Relaxed structures from a DFT study of interstitial H in amorphous Ga-Zn oxide (Ga:Zn = 1:2)

They can include metastable forms and reference structures, such as a clean host or a free molecule. Learned potentials proposed many of the starting structures, and made any amorphous part.

A periodic cell (Ga24HO84Zn48, charge -1), relaxed in HSE06:
157
Lattice="12.5606 0 0 0 12.5606 0 0 0 12.5606" pbc="T T T"
Zn 10.948 9.099 0.036
Zn 5.269 0.095 0.248
O 4.578 5.925 0.177
Zn 7.959 7.383 0.334
Zn 3.881 10.02 0.297
O 2.009 10.652 0.47
O 12.297 3.765 0.681
O 3.532 0.795 0.8
Ga 5.997 4.886 0.767
O 9.579 8.13 1.025
Ga 8.177 11.689 0.992
O 0.27 0.436 1.15
O 6.865 0.388 1.188
Zn 1.007 9.227 1.334
Zn 2.991 6.239 1.536
Ga 11.389 11.835 1.479
O 11.687 10.001 1.605
Zn 2.176 12.226 1.639
Ga 3.751 2.468 1.662
O 6.927 6.229 1.686
O 3.774 8.027 1.703
O 7.383 10.235 1.779
Zn 0.332 2.227 1.922
O 9.654 12.26 1.923
O 5.183 3.81 2.018
Zn 5.662 7.763 2.011
O 4.28 10.717 2.084
Zn 11.37 4.518 2.275
Zn 10.376 7.278 2.46
O 2.165 2.757 2.582
H 4.692 1.503 2.839
Ga 5.912 10.534 2.83
Zn 6.307 0.971 2.944
O 11.294 2.678 2.918
O 1.218 8.699 3.145
Zn 3.134 9.255 3.096
O 9.429 4.747 3.156
O 2.39 5.553 3.216
O 11.741 6.212 3.182
Zn 8.28 9.284 3.173
Zn 9.214 2.817 3.417
Zn 7.917 5.977 3.4
Zn 12.057 9.713 3.511
O 7.263 2.493 3.644
O 6.121 8.832 3.615
O 11.823 11.732 3.581
O 2.232 12.236 3.585
Ga 5.879 3.706 3.797
O 8.932 7.616 3.791
Zn 0.993 6.839 3.86
Ga 2.633 3.889 4.012
Zn 9.879 12.136 3.994
O 6.008 11.895 4.073
O 8.723 10.673 4.459
Zn 3.929 11.856 4.458
O 6.555 5.252 4.558
Ga 0.743 12.176 4.61
O 9.69 1.393 4.749
O 4.322 3.304 4.657
Zn 10.416 5.539 4.734
Zn 11.601 2.342 4.776
O 3.583 9.896 4.85
O 11.278 9.04 5.058
O 1.564 3.541 5.423
Zn 5.106 8.784 5.354
Zn 9.472 8.484 5.549
O 0.268 1.097 5.578
O 11.302 4.053 5.6
Zn 7.245 11.181 5.577
O 4.455 7.017 5.718
O 0.995 6.751 5.78
Zn 8.223 1.539 5.887
O 0.972 10.815 5.918
Zn 0.476 4.933 6.1
Ga 5.851 5.967 6.118
O 4.276 0.086 6.185
Zn 4.806 2 6.179
O 9.94 6.666 6.237
Zn 2.421 9.699 6.383
Ga 11.95 10.024 6.415
Zn 1.784 2.021 6.646
O 6.69 2.258 6.639
Zn 2.732 6.849 6.637
O 5.869 10.144 6.646
O 11 11.578 6.749
O 8.751 9.516 7.042
O 8.165 12.387 7.029
O 8.667 4.342 7.127
O 7.058 7.033 7.122
Zn 11.733 0.731 7.282
O 5.467 4.63 7.349
Zn 10.581 3.888 7.393
O 3.453 2.443 7.48
Zn 11.445 7.016 7.529
Ga 9.416 11.132 7.547
Ga 4.882 11.538 7.475
Ga 8.654 6.141 7.617
O 2.94 8.512 7.675
Ga 7.064 3.699 7.848
Zn 7.075 9.062 7.846
O 12.174 5.176 7.932
O 2.556 5.303 7.938
O 11.888 8.893 7.858
O 10.544 2.084 8.074
O 0.878 1.047 8.175
Ga 3.873 4.052 8.183
Zn 7.466 0.765 8.712
O 9.911 6.711 8.825
O 6.103 11.966 8.829
O 3.555 11.489 8.876
Ga 1.07 5.311 9.052
O 7.381 5.309 9.185
Zn 1.706 12.096 9.153
O 7.191 2.592 9.309
Zn 6.252 6.847 9.337
O 10.145 10.919 9.268
Zn 2.992 7.92 9.453
Ga 11.574 9.706 9.474
O 6.689 8.703 9.648
Zn 0.721 2.198 9.707
O 1.247 6.979 9.82
Ga 10.031 2.07 9.852
O 4.217 3.755 9.944
O 0.592 10.586 9.862
O 8.927 0.658 10.139
O 4.474 6.696 10.121
Ga 4.828 11.99 10.14
O 1.033 3.987 10.342
Zn 5.765 2.783 10.582
O 9.64 3.715 10.605
Ga 10.166 6.897 10.598
O 10.704 8.674 10.733
O 1.634 0.727 10.787
O 11.622 1.967 10.816
Ga 8.087 4.668 10.764
Ga 9.629 11.699 10.867
O 4.919 1.064 11.001
Zn 3.643 4.986 11.244
Zn 6.78 9.775 11.246
O 3.306 8.778 11.325
Zn 1.534 9.811 11.307
O 11.568 5.943 11.359
Zn 3.106 1.626 11.544
Zn 11.408 3.953 11.486
O 8.663 6.294 11.477
Ga 0.628 6.808 11.547
Zn 12.512 0.415 11.717
O 5.187 10.998 11.655
Ga 4.651 7.556 11.764
O 8.276 10.945 11.843
O 6.744 4.028 11.893
O 11.07 11.679 12.026
O 0.382 8.444 12.273
Zn 1.434 4.033 12.449
O 1.975 5.903 12.408
O 3.214 3.302 12.548
O 6.183 8.291 12.507

A periodic cell (Ga24O84Zn48), relaxed in r2SCAN:
156
Lattice="12.5606 0 0 0 12.5606 0 0 0 12.5606" pbc="T T T"
Zn 10.921 9.148 0.021
Zn 3.863 10.185 0.238
Zn 5.359 0.213 0.259
O 4.519 5.806 0.251
Zn 7.94 7.377 0.347
O 1.988 10.769 0.456
O 12.23 3.802 0.643
Ga 6 4.828 0.755
O 3.687 0.913 0.992
O 9.553 8.163 1.03
Ga 8.223 11.641 0.97
O 0.282 0.469 1.13
O 6.953 0.399 1.211
Zn 1.02 9.289 1.3
Ga 3.613 2.686 1.513
Ga 11.41 11.854 1.494
Zn 2.937 6.179 1.562
O 3.802 7.971 1.554
O 11.687 10.009 1.599
O 6.92 6.164 1.688
Zn 2.2 12.314 1.653
Zn 0.278 2.265 1.849
O 7.366 10.225 1.766
O 9.664 12.254 1.937
O 5.199 3.626 1.959
Zn 5.691 7.723 2.035
O 4.242 10.683 2.084
Zn 11.356 4.562 2.252
Zn 10.384 7.306 2.449
O 2.102 2.812 2.539
Ga 5.888 10.511 2.811
O 11.307 2.715 2.925
Zn 3.144 9.218 3.021
Zn 6.773 0.794 3.061
O 1.239 8.681 3.092
O 9.443 4.758 3.165
O 11.749 6.243 3.181
Zn 8.294 9.282 3.151
O 2.429 5.548 3.272
Zn 7.912 5.951 3.412
Zn 9.286 2.834 3.452
Zn 12.048 9.682 3.484
O 7.324 2.493 3.572
O 6.096 8.816 3.609
O 11.842 11.731 3.569
O 2.256 12.295 3.589
Ga 5.882 3.618 3.785
O 8.91 7.607 3.779
Zn 1 6.85 3.869
Ga 2.622 3.85 4.023
O 5.975 11.911 4.044
Zn 9.919 12.126 4.03
O 8.671 10.724 4.408
O 4.303 3.041 4.5
O 6.493 5.202 4.499
Zn 3.902 11.807 4.476
Ga 0.76 12.17 4.603
Zn 10.436 5.552 4.729
O 9.732 1.391 4.765
Zn 11.668 2.36 4.772
O 3.558 9.852 4.806
O 11.248 9.034 5.028
Zn 5.087 8.765 5.356
O 1.577 3.549 5.453
Zn 9.445 8.446 5.544
O 0.288 1.09 5.583
O 11.316 4.057 5.598
Zn 7.251 11.121 5.62
O 4.425 6.997 5.675
O 0.994 6.785 5.788
O 0.981 10.796 5.898
Zn 8.316 1.519 5.97
Zn 0.477 4.96 6.099
Ga 5.846 5.974 6.076
O 4.252 0.015 6.206
Zn 4.819 1.904 6.168
O 9.951 6.654 6.229
Zn 2.421 9.67 6.375
Ga 11.943 10.016 6.383
O 6.7 2.268 6.518
Zn 1.784 1.995 6.647
Zn 2.736 6.867 6.646
O 5.859 10.108 6.645
O 10.978 11.58 6.68
O 7.099 7.055 6.963
O 8.712 9.527 6.991
O 8.153 12.38 7.047
O 8.655 4.341 7.123
Zn 11.712 0.723 7.263
O 5.443 4.608 7.273
O 3.467 2.412 7.444
Zn 10.575 3.894 7.387
Zn 11.427 7.026 7.528
Ga 9.416 11.121 7.532
Ga 4.865 11.475 7.507
Ga 8.62 6.146 7.602
O 2.996 8.528 7.691
Ga 7.033 3.679 7.769
O 11.873 8.899 7.84
Zn 7.067 8.969 7.826
O 12.153 5.195 7.925
O 2.549 5.311 7.916
O 10.482 2.059 8.021
Ga 3.856 4.042 8.131
O 0.854 1.049 8.178
Zn 7.469 0.738 8.735
O 9.87 6.747 8.809
O 6.1 11.951 8.841
O 3.546 11.474 8.925
Ga 1.06 5.356 9.033
Zn 1.705 12.108 9.132
O 7.163 2.585 9.241
O 7.31 5.362 9.158
O 10.158 10.953 9.242
Zn 3.017 7.99 9.496
Ga 11.57 9.717 9.459
Zn 6.213 6.864 9.587
O 6.685 8.706 9.648
Zn 0.707 2.216 9.693
Ga 10.014 2.065 9.818
O 1.252 7.025 9.803
O 0.568 10.633 9.836
O 4.205 3.759 9.897
O 8.896 0.67 10.17
Ga 4.837 12.002 10.162
O 0.996 4.01 10.301
O 4.41 6.745 10.299
Zn 5.758 2.805 10.524
O 9.622 3.743 10.517
Ga 10.131 6.934 10.583
Ga 8.066 4.69 10.712
O 10.668 8.71 10.722
O 1.636 0.729 10.793
O 11.605 1.977 10.793
Ga 9.627 11.697 10.856
O 4.916 1.095 11.023
Zn 3.657 5.026 11.183
O 11.548 5.984 11.333
O 3.274 8.884 11.342
Zn 6.761 9.734 11.275
Zn 1.522 9.894 11.284
Zn 11.345 3.993 11.443
Zn 3.104 1.63 11.506
O 8.63 6.308 11.464
Ga 0.596 6.886 11.526
Zn 12.497 0.409 11.689
O 5.25 11.067 11.701
O 6.732 4.016 11.844
O 8.292 10.896 11.829
Ga 4.472 7.582 12.028
O 11.068 11.674 12.025
O 0.361 8.533 12.236
Zn 1.323 4.128 12.327
O 3.085 3.342 12.414
O 1.925 5.976 12.422
O 6.159 8.254 12.535

A periodic cell (Ga24HO84Zn48, charge +1), relaxed in r2SCAN:
157
Lattice="12.5606 0 0 0 12.5606 0 0 0 12.5606" pbc="T T T"
O 6.148 8.303 0.041
Zn 10.962 9.108 0.023
Zn 3.893 10.225 0.123
Zn 5.367 0.31 0.182
O 4.503 5.987 0.224
Zn 7.968 7.395 0.378
O 2.032 10.801 0.382
O 12.2 3.801 0.681
Ga 5.931 4.903 0.777
O 9.584 8.17 1.034
Ga 8.218 11.646 0.961
O 6.991 0.444 1.113
O 0.314 0.474 1.121
O 3.912 0.799 1.343
Zn 1.056 9.388 1.308
Ga 11.413 11.873 1.438
Ga 3.602 2.586 1.493
Zn 2.898 6.014 1.557
O 11.718 10.036 1.551
Zn 2.214 12.364 1.607
O 6.93 6.191 1.683
O 7.346 10.245 1.769
Zn 0.247 2.253 1.885
O 9.674 12.251 1.907
O 5.089 3.733 1.971
O 4.253 10.114 1.992
Zn 5.74 7.784 2.074
Zn 11.31 4.535 2.301
O 2.086 2.67 2.547
Zn 10.355 7.312 2.478
O 3.907 7.393 2.674
Ga 5.839 10.466 2.799
Zn 6.615 0.806 2.939
O 11.251 2.681 2.923
O 1.172 8.649 3.068
O 9.385 4.729 3.19
O 2.234 5.386 3.236
O 11.683 6.217 3.21
Zn 3.019 9.201 3.235
Zn 8.255 9.315 3.208
Zn 9.204 2.808 3.438
Zn 7.882 5.95 3.425
Zn 11.975 9.683 3.444
O 7.235 2.468 3.526
H 3.961 6.922 3.532
O 11.813 11.722 3.546
O 2.229 12.117 3.541
O 6.206 8.849 3.705
Ga 5.828 3.621 3.776
Zn 0.927 6.798 3.846
O 8.88 7.61 3.786
O 5.833 11.921 3.933
Ga 2.552 3.736 4.021
Zn 9.9 12.157 3.984
O 8.632 10.791 4.41
O 4.267 3.037 4.527
O 6.464 5.191 4.521
Zn 3.869 11.849 4.503
Ga 0.737 12.135 4.576
O 9.685 1.399 4.767
Zn 11.613 2.33 4.773
Zn 10.372 5.519 4.751
O 3.58 9.895 4.928
O 11.207 9.025 5.001
Zn 5.11 8.777 5.388
O 0.274 1.065 5.545
O 1.571 3.507 5.509
O 11.307 4.045 5.593
O 4.398 6.976 5.579
Zn 9.42 8.438 5.55
Zn 7.236 11.109 5.634
O 0.979 6.764 5.769
Zn 8.248 1.506 5.943
O 0.958 10.778 5.896
Zn 0.464 4.94 6.087
Ga 5.795 5.947 6.088
O 4.24 0.049 6.22
Zn 4.784 1.935 6.192
O 9.895 6.65 6.24
Ga 11.919 9.998 6.356
O 6.665 2.297 6.506
Zn 2.396 9.71 6.462
Zn 2.715 6.863 6.608
Zn 1.764 1.959 6.672
O 5.859 10.131 6.675
O 10.957 11.563 6.66
O 8.679 9.526 6.998
O 8.644 4.328 7.098
O 6.981 7.02 7.123
O 8.139 12.382 7.058
Zn 11.675 0.707 7.227
O 5.41 4.615 7.338
Zn 10.561 3.871 7.374
O 3.442 2.385 7.523
Zn 11.402 7.009 7.527
Ga 9.408 11.122 7.53
Ga 4.845 11.498 7.51
Ga 8.607 6.122 7.617
O 3.035 8.496 7.677
Ga 7.033 3.666 7.782
O 11.863 8.881 7.816
O 12.141 5.186 7.927
O 2.553 5.333 7.923
Zn 7.058 9.072 7.912
O 10.505 2.068 8.064
O 0.801 1.027 8.157
Ga 3.817 4.034 8.159
Zn 7.472 0.71 8.751
O 9.854 6.744 8.817
O 6.082 11.949 8.848
O 3.522 11.487 8.921
Ga 1.05 5.342 9.025
O 7.139 2.548 9.237
O 7.334 5.291 9.156
Zn 6.194 6.822 9.246
O 10.165 10.934 9.236
Zn 1.685 12.136 9.155
Ga 11.589 9.711 9.437
Zn 2.966 7.935 9.461
Zn 0.581 2.236 9.621
O 6.594 8.676 9.696
Ga 9.986 2.079 9.848
O 1.243 7 9.827
O 0.611 10.592 9.808
O 4.104 3.679 9.971
O 4.438 6.645 10.111
O 8.9 0.656 10.175
Ga 4.802 12.053 10.15
O 1.129 3.972 10.266
Zn 5.815 2.83 10.565
O 9.554 3.725 10.604
Ga 10.149 6.931 10.584
O 1.689 0.844 10.742
O 10.736 8.69 10.723
O 11.587 2.038 10.824
Ga 8.044 4.741 10.763
Zn 3.115 2.099 10.883
Ga 9.673 11.703 10.857
O 4.861 1.15 11.002
Zn 3.562 5.07 11.219
O 11.551 5.95 11.332
Zn 1.53 9.844 11.266
Zn 6.806 9.783 11.269
O 3.338 8.78 11.373
O 8.637 6.347 11.476
Zn 11.232 3.984 11.559
Ga 0.595 6.852 11.553
Zn 0.017 0.489 11.687
Ga 4.718 7.568 11.7
O 5.281 11.11 11.666
O 8.354 10.867 11.832
O 6.663 4.095 11.86
O 11.134 11.746 11.988
Zn 1.271 4.04 12.319
O 0.428 8.5 12.273
O 3.066 3.312 12.444
O 1.924 5.897 12.415

A periodic cell (Ga24HO84Zn48, charge +1), relaxed in HSE06:
157
Lattice="12.5606 0 0 0 12.5606 0 0 0 12.5606" pbc="T T T"
Zn 10.973 9.067 0.046
Zn 5.374 0.327 0.149
Zn 3.896 10.226 0.1
O 4.495 6.005 0.216
Zn 7.962 7.381 0.377
O 2.052 10.802 0.403
O 12.205 3.807 0.69
Ga 5.919 4.93 0.784
O 7.014 0.479 1.047
O 9.592 8.13 1.025
Ga 8.205 11.654 0.953
O 0.296 0.48 1.126
O 3.896 0.812 1.285
Zn 1.05 9.397 1.314
Ga 11.409 11.861 1.424
Ga 3.593 2.592 1.482
Zn 2.903 5.989 1.566
O 11.718 10.032 1.56
Zn 2.194 12.396 1.601
O 6.897 6.226 1.689
O 7.337 10.256 1.755
Zn 0.23 2.26 1.89
O 4.335 9.852 1.915
O 9.675 12.257 1.872
O 5.068 3.753 1.964
Zn 5.678 7.863 2.04
Zn 11.306 4.544 2.307
O 2.088 2.643 2.544
Zn 10.316 7.303 2.508
O 3.922 7.302 2.736
Ga 5.823 10.481 2.775
Zn 6.564 0.856 2.857
O 11.233 2.697 2.923
O 1.18 8.639 3.064
O 9.365 4.761 3.197
O 2.189 5.342 3.214
O 11.666 6.219 3.22
Zn 3.049 9.116 3.234
Zn 8.218 9.351 3.242
Zn 9.172 2.835 3.425
Zn 7.852 5.98 3.419
O 7.209 2.492 3.486
Zn 12.014 9.699 3.463
O 11.793 11.728 3.543
O 2.19 12.126 3.529
H 4.004 6.839 3.59
O 6.21 8.889 3.716
O 5.658 12.003 3.729
Ga 5.814 3.643 3.766
Zn 0.919 6.779 3.835
O 8.857 7.642 3.804
Zn 9.879 12.202 3.93
Ga 2.542 3.714 4.015
O 8.547 10.901 4.351
O 4.265 3.046 4.516
O 6.459 5.194 4.531
Zn 3.834 11.864 4.482
Ga 0.71 12.146 4.572
O 9.663 1.425 4.752
Zn 11.584 2.332 4.77
Zn 10.37 5.507 4.761
O 3.579 9.894 4.896
O 11.184 9.068 5.008
Zn 5.111 8.791 5.376
O 0.256 1.069 5.544
O 1.574 3.494 5.506
O 11.312 4.046 5.603
O 4.422 6.982 5.604
Zn 9.442 8.404 5.57
O 0.996 6.748 5.754
Zn 7.376 10.988 5.792
O 0.944 10.769 5.867
Zn 8.251 1.467 5.959
Zn 0.477 4.93 6.092
Ga 5.81 5.947 6.101
O 4.243 0.046 6.203
Zn 4.794 1.933 6.176
O 9.895 6.636 6.263
Zn 2.395 9.706 6.42
Ga 11.921 10 6.37
O 6.677 2.283 6.513
Zn 2.723 6.856 6.609
Zn 1.778 1.962 6.676
O 5.854 10.129 6.693
O 10.989 11.56 6.732
O 8.651 9.591 6.954
O 8.651 4.321 7.12
O 7.004 7.015 7.131
O 8.195 12.387 7.121
Zn 11.702 0.722 7.239
O 5.433 4.615 7.348
Zn 10.572 3.872 7.38
O 3.465 2.397 7.511
Zn 11.403 6.997 7.549
Ga 4.849 11.517 7.498
Ga 8.608 6.103 7.647
Ga 9.454 11.13 7.6
O 3.002 8.502 7.661
Ga 7.042 3.648 7.779
O 11.849 8.88 7.823
O 12.16 5.186 7.933
O 2.565 5.325 7.924
Zn 7.052 9.039 7.91
O 10.544 2.083 8.096
O 0.828 1.035 8.159
Ga 3.834 4.035 8.16
Zn 7.479 0.713 8.79
O 9.857 6.736 8.833
O 6.078 11.967 8.836
O 3.53 11.5 8.906
Ga 1.066 5.339 9.026
O 7.148 2.557 9.248
O 7.351 5.293 9.171
Zn 1.69 12.136 9.168
Zn 6.202 6.812 9.269
O 10.167 10.884 9.285
Zn 2.967 7.937 9.444
Ga 11.613 9.688 9.458
Zn 0.578 2.234 9.63
O 6.622 8.665 9.695
O 1.249 6.992 9.829
O 0.625 10.579 9.816
Ga 9.998 2.082 9.866
O 4.11 3.69 9.97
O 4.439 6.65 10.104
Ga 4.801 12.062 10.133
O 8.936 0.644 10.173
O 1.151 3.97 10.257
Zn 5.815 2.848 10.566
O 9.541 3.704 10.64
Ga 10.158 6.916 10.598
O 1.687 0.851 10.745
O 10.77 8.66 10.735
O 11.593 2.05 10.839
Ga 8.043 4.734 10.779
Zn 3.12 2.104 10.894
Ga 9.684 11.695 10.881
O 4.861 1.158 10.974
Zn 3.559 5.077 11.217
O 11.565 5.94 11.333
O 3.339 8.787 11.342
Zn 1.534 9.842 11.288
Zn 6.805 9.785 11.267
O 8.655 6.328 11.487
Zn 11.211 3.984 11.589
Ga 0.602 6.851 11.551
O 5.273 11.122 11.645
Zn 0.016 0.508 11.701
Ga 4.709 7.574 11.686
O 8.354 10.871 11.83
O 6.656 4.113 11.873
O 11.148 11.746 11.989
Zn 1.262 4.055 12.303
O 0.441 8.49 12.284
O 3.057 3.324 12.444
O 1.923 5.901 12.418
O 6.159 8.292 12.554

A periodic cell (Ga24HO84Zn48, charge +1), relaxed in r2SCAN:
157
Lattice="12.5606 0 0 0 12.5606 0 0 0 12.5606" pbc="T T T"
Zn 10.932 9.156 0.057
Zn 5.351 0.285 0.216
O 4.551 5.803 0.203
Zn 3.903 10.23 0.247
Zn 7.92 7.407 0.368
O 2.025 10.801 0.468
O 12.213 3.804 0.666
Ga 6.005 4.817 0.762
Ga 8.237 11.657 0.957
O 6.993 0.434 1.137
O 9.534 8.197 1.083
O 0.313 0.459 1.156
O 3.888 0.849 1.318
Zn 1.047 9.342 1.313
Ga 3.606 2.627 1.469
Zn 3.001 6.115 1.505
Ga 11.43 11.849 1.495
O 3.803 7.923 1.554
O 11.705 10 1.634
O 6.919 6.159 1.696
Zn 2.26 12.351 1.674
O 7.394 10.238 1.766
Zn 0.264 2.256 1.867
O 5.161 3.657 1.961
O 9.681 12.216 1.962
Zn 5.671 7.69 2.053
O 4.264 10.607 2.119
Zn 11.293 4.51 2.274
Zn 10.402 7.256 2.429
O 2.086 2.797 2.514
Ga 5.92 10.461 2.819
O 11.242 2.659 2.906
Zn 6.689 0.784 2.97
Zn 3.161 9.174 3.03
Zn 8.376 9.217 3.04
O 1.253 8.645 3.081
O 9.412 4.728 3.192
O 2.481 5.503 3.221
O 11.749 6.19 3.177
Zn 9.221 2.784 3.41
Zn 7.892 5.952 3.424
Zn 12.068 9.664 3.527
O 7.273 2.457 3.567
Zn 1.042 6.751 3.579
O 6.143 8.768 3.611
O 11.852 11.685 3.616
O 2.26 12.262 3.617
Ga 5.854 3.612 3.769
O 8.968 7.565 3.793
Ga 2.624 3.806 3.995
O 6.053 11.87 4.039
Zn 9.914 12.059 4.035
Zn 3.938 11.79 4.439
O 4.289 3.035 4.515
O 6.481 5.182 4.514
O 8.797 10.531 4.458
Ga 0.768 12.179 4.628
O 9.675 1.335 4.746
Zn 11.554 2.321 4.764
Zn 10.334 5.55 4.77
O 3.589 9.833 4.812
O 11.458 8.896 5.131
Zn 5.128 8.75 5.344
O 1.604 3.617 5.466
Zn 9.504 8.518 5.513
O 0.26 1.127 5.557
O 11.272 4.049 5.594
O 1.056 6.777 5.617
Zn 7.308 11.06 5.578
O 4.416 6.989 5.663
H 0.395 7.482 5.745
Zn 8.225 1.472 5.906
O 1.015 10.86 5.986
Zn 0.414 4.913 6.118
Ga 5.825 5.948 6.083
Zn 4.783 1.886 6.153
O 4.281 12.553 6.178
O 9.914 6.685 6.275
Zn 2.502 9.765 6.4
O 6.661 2.262 6.513
Ga 11.99 10.047 6.451
Zn 1.743 2.013 6.627
O 5.892 10.095 6.638
Zn 2.825 6.872 6.725
O 10.967 11.571 6.67
O 7.035 7.05 7.001
O 8.154 12.348 7.031
O 8.614 4.361 7.118
O 8.769 9.486 7.059
Zn 11.689 0.721 7.249
O 5.408 4.6 7.311
Zn 10.512 3.887 7.374
O 3.429 2.381 7.452
Ga 4.911 11.483 7.494
Ga 8.558 6.157 7.626
Ga 9.422 11.109 7.564
Zn 11.271 7.077 7.68
O 2.906 8.532 7.706
Ga 7.011 3.657 7.761
Zn 7.084 8.984 7.843
O 2.521 5.307 7.89
O 12.148 5.287 7.889
O 11.903 8.9 7.897
O 0.826 1.051 8.15
O 10.522 2.087 8.062
Ga 3.816 4.013 8.119
Zn 7.488 0.717 8.732
O 9.776 6.734 8.888
O 3.556 11.485 8.896
O 6.11 11.949 8.851
Ga 1.039 5.381 9.038
Zn 1.722 12.147 9.13
O 7.168 2.567 9.225
O 7.276 5.359 9.185
O 10.207 10.983 9.259
Zn 3.002 8.034 9.525
Ga 11.605 9.744 9.514
Zn 0.593 2.222 9.644
Zn 6.191 6.883 9.566
O 6.667 8.718 9.657
Ga 10.005 2.076 9.847
O 1.25 7.039 9.812
O 4.103 3.647 9.924
O 0.602 10.663 9.866
O 8.902 0.668 10.175
Ga 4.823 12.02 10.156
O 1.024 4 10.262
O 4.385 6.738 10.279
O 9.613 3.759 10.53
Zn 5.826 2.801 10.553
Ga 10.127 6.95 10.647
O 1.689 0.828 10.744
Ga 8.07 4.723 10.73
O 11.59 1.991 10.838
O 10.683 8.721 10.756
Zn 3.135 2.05 10.91
Ga 9.669 11.717 10.877
O 4.883 1.128 10.999
Zn 3.621 5.057 11.167
O 11.56 5.986 11.341
O 3.302 8.905 11.349
Zn 6.774 9.765 11.272
Zn 1.55 9.917 11.31
Zn 11.302 3.998 11.498
O 8.643 6.306 11.533
Ga 0.609 6.894 11.542
Zn 0.026 0.443 11.712
O 5.268 11.101 11.695
O 6.742 4.011 11.849
O 8.341 10.882 11.832
Ga 4.493 7.596 12.02
O 11.121 11.703 12.037
Zn 1.3 4.092 12.332
O 0.387 8.539 12.258
O 3.064 3.311 12.403
O 1.942 5.937 12.386
O 6.163 8.28 12.538

A periodic cell (Ga24HO84Zn48, charge +1), relaxed in HSE06:
157
Lattice="12.5606 0 0 0 12.5606 0 0 0 12.5606" pbc="T T T"
Zn 10.939 9.111 0.061
Zn 5.346 0.283 0.208
O 4.554 5.808 0.197
Zn 3.89 10.219 0.234
Zn 7.925 7.389 0.363
O 2.018 10.796 0.468
O 12.218 3.805 0.667
Ga 5.997 4.82 0.762
O 9.563 8.13 1.045
Ga 8.237 11.645 0.959
O 6.988 0.413 1.13
O 0.305 0.459 1.16
O 3.885 0.858 1.309
Zn 1.028 9.344 1.306
Ga 3.601 2.631 1.468
Zn 3.003 6.121 1.499
O 3.806 7.924 1.549
Ga 11.425 11.842 1.466
O 11.695 10.002 1.627
O 6.911 6.159 1.694
Zn 2.266 12.347 1.679
O 7.401 10.235 1.781
Zn 0.259 2.256 1.872
O 9.685 12.22 1.941
O 5.15 3.666 1.958
Zn 5.677 7.71 2.032
O 4.259 10.606 2.102
Zn 11.303 4.515 2.277
O 2.087 2.799 2.514
Zn 10.367 7.246 2.456
Ga 5.91 10.486 2.802
O 11.24 2.671 2.906
Zn 6.675 0.802 2.95
Zn 3.162 9.18 3.024
O 1.255 8.65 3.073
Zn 8.308 9.245 3.141
O 9.411 4.746 3.193
O 2.471 5.503 3.213
O 11.744 6.191 3.184
Zn 9.211 2.797 3.395
Zn 7.883 5.953 3.421
O 7.262 2.475 3.531
Zn 12.085 9.681 3.529
Zn 1.034 6.757 3.582
O 6.135 8.793 3.602
O 11.853 11.684 3.617
O 2.253 12.262 3.625
Ga 5.849 3.621 3.762
O 8.946 7.581 3.807
Ga 2.625 3.811 3.989
O 6.03 11.888 4.019
Zn 9.916 12.083 4.004
O 4.29 3.043 4.504
O 6.477 5.183 4.515
O 8.768 10.599 4.474
Zn 3.931 11.794 4.452
Ga 0.76 12.181 4.63
O 9.667 1.354 4.735
Zn 11.544 2.318 4.761
Zn 10.352 5.535 4.772
O 3.589 9.834 4.81
O 11.446 8.908 5.126
Zn 5.128 8.76 5.34
O 1.613 3.616 5.46
Zn 9.522 8.482 5.542
O 0.257 1.126 5.556
O 11.284 4.043 5.603
O 1.062 6.775 5.617
Zn 7.282 11.096 5.589
O 4.44 6.994 5.674
H 0.407 7.476 5.757
Zn 8.245 1.464 5.93
O 1.002 10.847 5.971
Zn 4.793 1.897 6.149
Zn 0.425 4.908 6.12
Ga 5.838 5.944 6.087
O 4.299 12.557 6.184
O 9.922 6.66 6.285
Zn 2.489 9.757 6.387
Ga 11.981 10.044 6.449
O 6.674 2.272 6.497
Zn 1.75 2.018 6.625
O 5.887 10.106 6.644
Zn 2.841 6.868 6.722
O 10.977 11.568 6.703
O 7.049 7.038 7.005
O 8.161 12.351 7.05
O 8.62 4.353 7.135
O 8.776 9.486 7.053
Zn 11.704 0.721 7.258
O 5.421 4.599 7.313
O 3.441 2.395 7.442
Zn 10.52 3.885 7.376
Ga 4.911 11.492 7.504
Ga 8.561 6.143 7.639
Ga 9.424 11.102 7.563
Zn 11.274 7.063 7.695
O 2.9 8.529 7.698
Ga 7.015 3.647 7.757
Zn 7.089 8.983 7.832
O 2.54 5.308 7.893
O 12.171 5.283 7.892
O 11.895 8.898 7.892
O 0.838 1.06 8.149
O 10.536 2.091 8.078
Ga 3.83 4.014 8.122
Zn 7.494 0.706 8.757
O 9.782 6.711 8.893
O 3.558 11.497 8.895
O 6.104 11.953 8.858
Ga 1.059 5.377 9.035
Zn 1.715 12.149 9.144
O 7.161 2.561 9.219
O 7.278 5.354 9.191
O 10.189 10.96 9.265
Zn 3.005 8.023 9.518
Ga 11.601 9.74 9.507
Zn 0.591 2.224 9.647
Zn 6.199 6.885 9.567
O 6.679 8.718 9.648
O 1.256 7.028 9.814
Ga 10.01 2.076 9.856
O 4.115 3.651 9.923
O 0.6 10.649 9.862
O 8.918 0.663 10.177
O 1.069 3.998 10.249
Ga 4.819 12.023 10.156
O 4.393 6.74 10.279
Zn 5.828 2.802 10.553
O 9.592 3.738 10.559
Ga 10.13 6.941 10.649
O 1.685 0.839 10.745
Ga 8.062 4.717 10.733
O 10.7 8.704 10.747
O 11.593 2.012 10.841
Zn 3.142 2.054 10.919
Ga 9.669 11.707 10.879
O 4.883 1.126 10.995
Zn 3.621 5.056 11.166
O 11.563 5.975 11.333
O 3.298 8.895 11.346
Zn 6.769 9.766 11.265
Zn 1.537 9.902 11.316
Zn 11.268 3.995 11.529
O 8.642 6.297 11.518
Ga 0.609 6.881 11.536
Zn 0.023 0.47 11.723
O 5.255 11.099 11.686
O 8.34 10.884 11.833
O 6.739 4.012 11.856
Ga 4.493 7.593 12.013
O 11.12 11.724 12.027
Zn 1.296 4.096 12.311
O 0.386 8.519 12.26
O 3.06 3.312 12.407
O 1.938 5.935 12.386
O 6.162 8.274 12.53
